Relaxed structures: ZrO

In ZrO, every O atom was replaced by C or N. Each began in the structure of ZrO, and the atoms and the lattice relaxed within its symmetry.

ZrO (P-62m), relaxed in TM (VASP):
{"group": "P-62m", "cell": {"a": 5.276, "c": 3.202}, "sites": [["O", "3f", 0, 0.4082, 0], ["Zr", "1a", 0, 0, 0], ["Zr", "2d", "1/3", "2/3", 0.5]]}

ZrC (P6/mmm), unstable to distortion according to a learned potential, relaxed in r2SCAN (our DFT code):
{"group": "P6/mmm", "cell": {"a": 5.246, "c": 3.447}, "sites": [["C", "3f", 0, 0.5, 0], ["Zr", "1a", 0, 0, 0], ["Zr", "2d", "1/3", "2/3", 0.5]]}

ZrC (P6/mmm), unstable to distortion according to a learned potential, relaxed in PBEsol (our DFT code):
{"group": "P6/mmm", "cell": {"a": 5.155, "c": 3.457}, "sites": [["C", "3f", 0, 0.5, 0], ["Zr", "1a", 0, 0, 0], ["Zr", "2d", "1/3", "2/3", 0.5]]}

ZrC (P6/mmm), unstable to distortion according to a learned potential, relaxed in LDA (VASP):
{"group": "P6/mmm", "cell": {"a": 5.126, "c": 3.444}, "sites": [["C", "3f", 0, 0.5, 0], ["Zr", "1a", 0, 0, 0], ["Zr", "2d", "1/3", "2/3", 0.5]]}

ZrC (P6/mmm), unstable to distortion according to a learned potential, relaxed in TM (VASP):
{"group": "P6/mmm", "cell": {"a": 5.169, "c": 3.487}, "sites": [["C", "3f", 0, 0.5, 0], ["Zr", "1a", 0, 0, 0], ["Zr", "2d", "1/3", "2/3", 0.5]]}

ZrN (P-62m), relaxed in LDA (VASP):
{"group": "P-62m", "cell": {"a": 5.41, "c": 3.003}, "sites": [["N", "3f", 0, 0.3999, 0], ["Zr", "1a", 0, 0, 0], ["Zr", "2d", "1/3", "2/3", 0.5]]}

ZrN (P-62m), relaxed in TM (VASP):
{"group": "P-62m", "cell": {"a": 5.457, "c": 3.054}, "sites": [["N", "3f", 0, 0.4025, 0], ["Zr", "1a", 0, 0, 0], ["Zr", "2d", "1/3", "2/3", 0.5]]}

ZrN (P-62m), held on the lattice of ZrO, relaxed in LDA (VASP):
{"group": "P-62m", "cell": {"a": 5.223, "c": 3.139}, "sites": [["N", "3f", 0, 0.4129, 0], ["Zr", "1a", 0, 0, 0], ["Zr", "2d", "1/3", "2/3", 0.5]]}

ZrN (P-62m), held on the lattice of ZrO, relaxed in TM (VASP):
{"group": "P-62m", "cell": {"a": 5.277, "c": 3.202}, "sites": [["N", "3f", 0, 0.4168, 0], ["Zr", "1a", 0, 0, 0], ["Zr", "2d", "1/3", "2/3", 0.5]]}
